Relaxed crystal structures

Hf2Ni2Sn (Immm), relaxed in r2SCAN:
{"group": "Immm", "cell": {"a": 3.979, "b": 5.392, "c": 7.871}, "sites": [["Hf", "4j", 0.5, 0, 0.2997], ["Ni", "4h", 0, 0.214, 0.5], ["Sn", "2a", 0, 0, 0]]}

Hf2Ni2Sn (P-3m1), relaxed in r2SCAN:
{"group": "P-3m1", "cell": {"a": 4.322, "c": 5.612}, "sites": [["Hf", "2d", "1/3", "2/3", 0.6803], ["Ni", "2d", "1/3", "2/3", 0.2144], ["Sn", "1a", 0, 0, 0]]}

Hf2Ni2Sn (P3m1), relaxed in r2SCAN:
{"group": "P3m1", "cell": {"a": 4.308, "c": 5.537}, "sites": [["Sn", "1a", 0, 0, 0], ["Ni", "1b", "1/3", "2/3", 0.1942], ["Hf", "1c", "2/3", "1/3", 0.3185], ["Ni", "1a", 0, 0, 0.5058], ["Hf", "1b", "1/3", "2/3", 0.697]]}

Hf2Ni2Sn (P63/mmc), relaxed in r2SCAN:
{"group": "P6_3/mmc", "cell": {"a": 4.278, "c": 11.527}, "sites": [["Hf", "4f", "1/3", "2/3", 0.9124], ["Ni", "4f", "1/3", "2/3", 0.1412], ["Sn", "2b", 0, 0, 0.25]]}

Hf2Ni2Sn (Pmn21), relaxed in r2SCAN:
{"group": "Pmn2_1", "cell": {"a": 4.222, "b": 13.654, "c": 6.189}, "sites": [["Sn", "2a", 0, 0.076, 0.0207], ["Hf", "2a", 0, 0.0787, 0.5201], ["Ni", "2a", 0, 0.9184, 0.7677], ["Sn", "2a", 0, 0.7564, 0], ["Hf", "2a", 0, 0.7612, 0.4955], ["Ni", "2a", 0, 0.227, 0.7734], ["Hf", "2a", 0, 0.4078, 0.138], ["Hf", "2a", 0, 0.4009, 0.6551], ["Ni", "2a", 0, 0.5511, 0.4098], ["Ni", "2a", 0, 0.5688, -0.1188]]}

Hf2Ni2Sn (Pm), relaxed in r2SCAN:
{"group": "Pm", "cell": {"a": 6.197, "b": 4.21, "c": 13.74, "beta": 96.32}, "sites": [["Sn", "1a", 0.015, 0, 0.079], ["Hf", "1a", 0.5171, 0, 0.0768], ["Ni", "1b", 0.267, 0.5, 0.0738], ["Sn", "1b", 0.5474, 0.5, 0.2332], ["Hf", "1b", 0.0594, 0.5, 0.2341], ["Ni", "1a", 0.8126, 0, 0.2468], ["Hf", "1a", 0.0964, 0, 0.4274], ["Hf", "1a", 0.5907, 0, 0.4067], ["Ni", "1b", 0.3311, 0.5, 0.3872], ["Ni", "1b", 0.8492, 0.5, 0.3854], ["Sn", "1b", 0.4749, 0.5, 0.9176], ["Hf", "1b", 0.9782, 0.5, 0.92], ["Ni", "1a", 0.7303, 0, 0.9224], ["Sn", "1a", 0.9299, 0, 0.7625], ["Hf", "1a", 0.446, 0, 0.7625], ["Ni", "1b", 0.1908, 0.5, 0.75], ["Hf", "1b", 0.3948, 0.5, 0.5745], ["Hf", "1b", 0.8919, 0.5, 0.5836], ["Ni", "1a", 0.6471, 0, 0.6035], ["Ni", "1a", 0.1579, 0, 0.6161]]}

Hf2Ni2Sn (Ama2), relaxed in r2SCAN:
{"group": "Ama2", "cell": {"a": 4.216, "b": 27.228, "c": 6.199}, "sites": [["Sn", "4b", 0.25, 0.7874, 0.0207], ["Hf", "4b", 0.25, 0.7898, 0.5193], ["Ni", "4b", 0.25, 0.2087, 0.2678], ["Sn", "4b", 0.25, 0.1257, 0.5026], ["Hf", "4b", 0.25, 0.1317, 0.994], ["Ni", "4b", 0.25, 0.8625, 0.7717], ["Hf", "4b", 0.25, 0.9485, 0.198], ["Hf", "4b", 0.25, 0.9527, 0.7073], ["Ni", "4b", 0.25, 0.0282, 0.973], ["Ni", "4b", 0.25, 0.0283, 0.4377]]}

Hf2Ni2Sn (P3m1), relaxed in r2SCAN:
{"group": "P3m1", "cell": {"a": 4.317, "c": 21.95}, "sites": [["Sn", "1a", 0, 0, 0], ["Ni", "1b", "1/3", "2/3", 0.054], ["Hf", "1c", "2/3", "1/3", 0.0833], ["Hf", "1b", "1/3", "2/3", 0.1716], ["Ni", "1c", "2/3", "1/3", 0.2101], ["Hf", "1a", 0, 0, 0.2575], ["Ni", "1b", "1/3", "2/3", 0.2949], ["Hf", "1c", "2/3", "1/3", 0.3445], ["Ni", "1a", 0, 0, 0.3985], ["Hf", "1b", "1/3", "2/3", 0.4359], ["Ni", "1c", "2/3", "1/3", 0.4743], ["Sn", "1a", 0, 0, 0.5199], ["Hf", "1c", "2/3", "1/3", 0.5984], ["Ni", "1a", 0, 0, 0.6385], ["Sn", "1b", "1/3", "2/3", 0.6779], ["Hf", "1a", 0, 0, 0.7581], ["Ni", "1b", "1/3", "2/3", 0.7973], ["Sn", "1c", "2/3", "1/3", 0.8369], ["Hf", "1b", "1/3", "2/3", 0.9172], ["Ni", "1c", "2/3", "1/3", 0.9549]]}
